Relaxed structures: C2/m MnPS3(001) on R-3 CaPtF6(01-12)

2 cells of MnPS3(001) on 2 of CaPtF6(01-12), with [1-10] along [01-1-1]; the film is strained by −2.9% and −4.1% in the plane and +3.9% along its normal. The learned potential PET-MAD placed the film on the substrate, for up to three pairs of terminations. DFT then relaxed up to 6 Å on each side of the interface, with the rest of the substrate held and the rest of the film rigid, and the same atoms of each slab alone.

The interface (10 Ca, 60 F, 12 Mn, 12 P, 10 Pt and 36 S atoms), relaxed in r2SCAN+rVV10:
140
Lattice="0 5.7775 0 -10.1351 0 0 0 0 51.2" pbc="T T F"
F -6.671 0.218 6.828
F -1.604 0.218 6.828
F -8.251 3.914 7.845
F -3.183 3.914 7.845
F -9.07 0.809 7.896
F -4.002 0.809 7.896
Pt -7.51 5.602 8.492
Pt -2.443 5.602 8.492
Ca -9.995 2.684 8.62
Ca -4.927 2.684 8.62
F -6.787 1.51 9.135
F -1.72 1.51 9.135
F -5.953 4.605 9.074
F -0.885 4.605 9.074
F -8.353 5.184 10.231
F -3.285 5.184 10.231
F -9.25 2.327 10.654
F -4.182 2.327 10.654
F -5.777 0.303 11.726
F -0.709 0.303 11.726
F -6.614 2.965 11.686
F -1.546 2.965 11.686
Pt -5.067 1.999 12.352
Pt 0 1.999 12.352
Ca -7.601 4.888 12.352
Ca -2.534 4.888 12.352
F -8.571 1.044 13.012
F -3.504 1.044 13.012
F -9.427 3.704 12.971
F -4.359 3.704 12.971
F -5.923 1.666 14.07
F -0.856 1.666 14.07
F -6.746 4.555 14.42
F -1.678 4.555 14.42
F -8.31 2.516 15.518
F -3.242 2.516 15.518
F -9.165 5.176 15.477
F -4.098 5.176 15.477
Ca -5.067 1.333 16.137
Ca 0 1.333 16.137
Pt -7.601 4.221 16.137
Pt -2.534 4.221 16.137
F -6.893 0.149 16.756
F -1.825 0.149 16.756
F -6.037 3.267 16.796
F -0.97 3.267 16.796
F -8.457 3.888 17.854
F -3.389 3.888 17.854
F -9.279 1 18.204
F -4.212 1 18.204
F -6.631 1.621 19.262
F -1.564 1.621 19.262
F -5.776 4.739 19.302
F -0.708 4.739 19.302
Pt -10.134 0.671 19.891
Pt -5.076 0.658 19.897
Ca -7.572 3.547 20.008
Ca -2.509 3.555 19.956
F -4.402 2.408 20.432
F -8.51 5.555 20.441
F -9.452 2.384 20.48
F -3.509 5.477 20.519
F -5.941 0.205 21.586
F -0.897 0.384 21.592
F -6.856 2.67 22.173
F -1.892 3.689 22.32
F -9.197 4.135 22.458
F -3.687 1.446 22.715
F -9.016 1.417 23.342
F -4.388 4.177 23.398
Pt -8.077 3.093 23.64
Ca -0.446 5.486 23.677
Ca -5.462 0.484 23.765
Pt -2.962 2.899 23.771
F -7.132 4.76 24.011
F -1.547 1.64 24.214
F -6.902 2.017 24.767
F -2.167 4.367 24.792
F -9.383 3.693 24.947
F -4.088 2.033 25.088
S -9.04 0.971 27.514
S -5.666 0.956 27.539
S -2.276 0.971 27.538
S -7.345 3.869 27.534
S -3.971 3.867 27.552
S -0.607 3.855 27.558
P -7.355 1.932 28.064
P -2.286 4.82 28.107
Mn -3.97 1.932 29.196
Mn -0.597 1.923 29.203
Mn -9.046 4.821 29.19
Mn -5.662 4.81 29.21
P -7.352 1.921 30.291
P -2.284 4.818 30.321
S -9.032 2.888 30.844
S -3.97 0.004 30.863
S -0.598 0 30.868
S -5.671 2.88 30.856
S -2.286 2.882 30.869
S -7.358 5.768 30.855
S -3.956 1.878 34.146
S -0.535 1.951 34.146
S -9.024 4.767 34.146
S -5.603 4.839 34.146
S -7.377 1.95 34.154
S -2.309 4.839 34.154
P -3.958 0.002 34.685
P -9.026 2.89 34.685
Mn -0.575 0.004 35.825
Mn -5.643 2.893 35.825
Mn -2.269 2.885 35.825
Mn -7.336 5.774 35.825
P -9.021 2.888 36.965
P -3.954 5.777 36.965
S -5.602 0.939 37.497
S -2.309 0.939 37.505
S -9.023 1.012 37.505
S -7.376 3.828 37.505
S -0.535 3.828 37.497
S -3.955 3.9 37.505
S -7.274 0.014 40.894
S -3.98 0.014 40.903
S -5.627 2.83 40.894
S -9.048 2.903 40.903
S -2.206 2.903 40.894
S -0.559 5.719 40.894
P -5.629 0.954 41.434
P -0.561 3.843 41.434
Mn -9.007 0.949 42.574
Mn -2.246 0.957 42.574
Mn -7.314 3.845 42.574
Mn -3.94 3.838 42.574
P -5.625 0.952 43.714
P -0.557 3.84 43.714
S -7.273 1.891 44.246
S -2.206 4.78 44.246
S -3.98 1.891 44.254
S -0.559 1.964 44.254
S -9.047 4.78 44.254
S -5.626 4.853 44.254

The strained slab of C2/m MnPS3(001) alone (12 Mn, 12 P and 36 S atoms), relaxed in r2SCAN+rVV10:
60
Lattice="0 5.7775 0 -10.1351 0 0 0 0 30.24" pbc="T T F"
S -9.033 0.971 6.723
S -5.67 0.969 6.724
S -2.285 0.975 6.723
S -7.352 3.864 6.723
S -3.966 3.859 6.724
S -0.602 3.858 6.725
P -7.351 1.931 7.279
P -2.284 4.819 7.28
Mn -3.977 1.932 8.385
Mn -0.593 1.927 8.385
Mn -9.044 4.821 8.385
Mn -5.661 4.816 8.385
P -7.35 1.928 9.499
P -2.283 4.815 9.499
S -3.968 0.001 10.046
S -9.036 2.89 10.046
S -0.601 0.001 10.052
S -5.668 2.891 10.053
S -2.285 2.881 10.053
S -7.352 5.77 10.052
S -7.376 1.944 13.449
S -3.956 1.871 13.44
S -0.535 1.944 13.44
S -9.023 4.76 13.44
S -5.602 4.832 13.44
S -2.309 4.832 13.449
P -9.025 2.884 13.98
P -3.958 5.772 13.98
Mn -5.643 2.886 15.12
Mn -2.268 2.879 15.12
Mn -7.336 5.767 15.12
Mn -0.575 5.775 15.12
P -9.021 2.881 16.26
P -3.953 5.77 16.26
S -5.602 0.932 16.791
S -2.308 0.932 16.8
S -9.023 1.005 16.8
S -7.376 3.821 16.8
S -0.534 3.821 16.791
S -3.955 3.893 16.8
S -7.273 0.008 20.189
S -3.98 0.007 20.197
S -5.627 2.824 20.189
S -9.047 2.896 20.197
S -2.206 2.896 20.189
S -0.559 5.712 20.189
P -5.629 0.947 20.729
P -0.561 3.836 20.729
Mn -9.007 0.942 21.869
Mn -2.246 0.95 21.869
Mn -7.314 3.838 21.869
Mn -3.939 3.831 21.869
P -5.624 0.945 23.009
P -0.557 3.833 23.009
S -7.273 1.885 23.54
S -3.979 1.885 23.549
S -0.559 1.957 23.549
S -9.047 4.773 23.549
S -5.626 4.846 23.549
S -2.205 4.773 23.54
